Relaxed structures: Pm-3m YPd3(100) on Pa-3 RuSe2(100)

2 cells of YPd3(100) on 1 of RuSe2(100), with [01-1] along [010]; the film is strained by +3.2% and +3.2% in the plane and −3.3% along its normal. The learned potential PET-MAD placed the film on the substrate, for up to three pairs of terminations. DFT then relaxed up to 6 Å on each side of the interface, with the rest of the substrate held and the rest of the film rigid, and the same atoms of each slab alone.

The interface (18 Pd, 16 Ru, 32 Se and 6 Y atoms), relaxed in r2SCAN+rVV10:
72
Lattice="5.9569 0 0 0 5.9569 0 0 0 48" pbc="T T F"
Se 5.226 0.703 7.076
Se 3.707 3.687 7.074
Ru 5.888 2.888 7.896
Ru 3.046 5.866 7.898
Se 2.259 2.216 8.406
Se 0.719 5.192 8.408
Se 5.238 2.257 10.043
Se 3.7 5.235 10.043
Ru 0.002 0.006 10.737
Ru 2.982 2.984 10.736
Se 2.253 0.734 11.454
Se 0.727 3.71 11.453
Se 5.243 0.714 13.008
Se 3.692 3.692 13.008
Ru 2.978 0 13.722
Ru 0 2.978 13.722
Se 2.264 2.264 14.435
Se 0.714 5.243 14.435
Se 5.243 2.264 15.986
Se 3.692 5.243 15.986
Ru 0 0 16.7
Ru 2.978 2.978 16.7
Se 2.264 0.714 17.414
Se 0.714 3.692 17.414
Se 5.243 0.714 18.965
Se 3.692 3.692 18.965
Ru 2.978 0 19.678
Ru 0 2.978 19.678
Se 2.264 2.264 20.392
Se 0.714 5.243 20.392
Se 5.243 2.264 21.943
Se 3.692 5.243 21.943
Ru 0 0 22.657
Ru 2.978 2.978 22.657
Se 2.264 0.714 23.371
Se 0.714 3.692 23.371
Se 5.237 0.723 24.905
Se 3.698 3.702 24.905
Ru 0.001 2.974 25.636
Ru 2.978 5.952 25.636
Se 2.256 2.278 26.326
Se 0.722 5.257 26.326
Se 5.171 2.179 27.901
Se 3.764 5.158 27.901
Ru 2.998 2.95 28.585
Ru 5.936 5.928 28.585
Se 2.155 0.818 29.278
Se 0.823 3.796 29.278
Y 5.806 1.837 31.1
Y 3.131 4.815 31.097
Pd 2.949 1.91 31.355
Pd 0.03 4.889 31.356
Pd 1.5 0.403 33.143
Pd 1.479 3.381 33.143
Pd 4.47 0.377 33.152
Pd 4.464 3.356 33.152
Y 0.012 1.867 35.129
Pd 2.986 1.866 35.108
Y 2.965 4.846 35.13
Pd 5.949 4.844 35.107
Pd 1.489 0.379 37.054
Pd 4.467 0.379 37.054
Pd 1.489 3.357 37.054
Pd 4.468 3.358 37.054
Pd 2.978 1.869 39.011
Pd 0 4.847 39.011
Y 0.002 1.869 39.06
Y 2.98 4.847 39.06
Pd 1.491 0.381 40.911
Pd 4.468 0.381 40.91
Pd 1.489 3.359 40.91
Pd 4.469 3.359 40.911

The strained slab of Pm-3m YPd3(100) alone (18 Pd and 6 Y atoms), relaxed in r2SCAN+rVV10:
24
Lattice="5.9569 0 0 0 5.9569 0 0 0 23.04" pbc="T T F"
Y 5.955 1.869 6.693
Y 2.976 4.848 6.693
Pd 2.976 1.869 6.858
Pd 5.954 4.847 6.858
Pd 1.487 0.38 8.626
Pd 4.465 0.38 8.626
Pd 1.487 3.358 8.626
Pd 4.465 3.358 8.626
Pd 2.976 1.869 10.61
Y 5.954 1.869 10.632
Y 2.976 4.847 10.632
Pd 5.954 4.847 10.61
Pd 1.487 0.38 12.555
Pd 4.465 0.379 12.556
Pd 1.486 3.358 12.556
Pd 4.465 3.358 12.555
Pd 2.976 1.869 14.512
Pd 5.955 4.848 14.512
Y 0 1.869 14.561
Y 2.978 4.847 14.561
Pd 1.488 0.381 16.412
Pd 4.465 0.381 16.412
Pd 1.487 3.359 16.412
Pd 4.467 3.36 16.412

The interface (18 Pd, 16 Ru, 32 Se and 6 Y atoms), relaxed in r2SCAN+rVV10:
72
Lattice="5.9569 0 0 0 5.9569 0 0 0 48" pbc="T T F"
Se 5.226 0.703 7.057
Se 3.707 3.687 7.055
Ru 5.888 2.888 7.877
Ru 3.046 5.866 7.879
Se 2.259 2.216 8.387
Se 0.719 5.192 8.388
Se 5.238 2.257 10.023
Se 3.7 5.235 10.023
Ru 0.002 0.006 10.717
Ru 2.982 2.984 10.717
Se 2.253 0.734 11.435
Se 0.727 3.71 11.434
Se 5.243 0.714 12.988
Se 3.692 3.692 12.988
Ru 2.978 0 13.702
Ru 0 2.978 13.702
Se 2.264 2.264 14.416
Se 0.714 5.243 14.416
Se 5.243 2.264 15.966
Se 3.692 5.243 15.966
Ru 0 0 16.68
Ru 2.978 2.978 16.68
Se 2.264 0.714 17.394
Se 0.714 3.692 17.394
Se 5.243 0.714 18.945
Se 3.692 3.692 18.945
Ru 2.978 0 19.659
Ru 0 2.978 19.659
Se 2.264 2.264 20.373
Se 0.714 5.243 20.373
Se 5.243 2.264 21.923
Se 3.692 5.243 21.923
Ru 0 0 22.637
Ru 2.978 2.978 22.637
Se 2.264 0.714 23.351
Se 0.714 3.692 23.351
Se 5.241 0.733 24.89
Se 3.695 3.711 24.89
Ru 2.978 0.017 25.623
Ru 0.001 2.995 25.623
Se 2.267 2.29 26.337
Se 0.712 5.268 26.337
Se 5.216 2.239 27.872
Se 3.72 5.218 27.872
Ru 5.952 0.001 28.533
Ru 2.985 2.979 28.532
Se 2.258 0.82 29.282
Se 0.72 3.798 29.285
Pd 4.607 2.817 30.933
Pd 4.34 5.796 30.935
Pd 1.597 2.548 31.168
Pd 1.394 5.525 31.168
Pd 2.971 1.164 33.049
Y 5.87 1.172 33.014
Pd 0.021 4.142 33.05
Y 3.078 4.151 33.014
Pd 1.493 2.658 34.959
Pd 4.47 2.655 34.995
Pd 1.499 5.638 34.959
Pd 4.479 5.632 34.995
Y 0.005 1.163 36.936
Pd 2.987 1.164 36.947
Pd 0.009 4.143 36.947
Y 2.983 4.141 36.936
Pd 1.498 2.652 38.944
Pd 4.477 2.654 38.943
Pd 1.499 5.633 38.943
Pd 4.476 5.63 38.944
Pd 2.988 1.165 40.705
Pd 0.009 4.143 40.705
Y 0.012 1.169 40.939
Y 2.99 4.147 40.939

The strained slab of Pm-3m YPd3(100) alone (18 Pd and 6 Y atoms), relaxed in r2SCAN+rVV10:
24
Lattice="5.9569 0 0 0 5.9569 0 0 0 23.04" pbc="T T F"
Pd 1.498 2.748 6.631
Pd 4.477 2.748 6.631
Pd 1.499 5.727 6.631
Pd 4.476 5.726 6.631
Y 0.009 1.258 8.483
Pd 2.988 1.259 8.541
Pd 0.009 4.237 8.541
Y 2.987 4.236 8.483
Pd 1.498 2.747 10.483
Pd 4.477 2.748 10.483
Pd 1.499 5.727 10.483
Pd 4.477 5.725 10.483
Y 0.007 1.257 12.412
Pd 2.99 1.258 12.422
Pd 0.011 4.237 12.422
Y 2.986 4.235 12.412
Pd 1.5 2.746 14.419
Pd 4.48 2.748 14.418
Pd 1.501 5.727 14.418
Pd 4.479 5.724 14.419
Pd 2.991 1.259 16.18
Pd 0.012 4.237 16.18
Y 0.014 1.263 16.414
Y 2.993 4.241 16.414
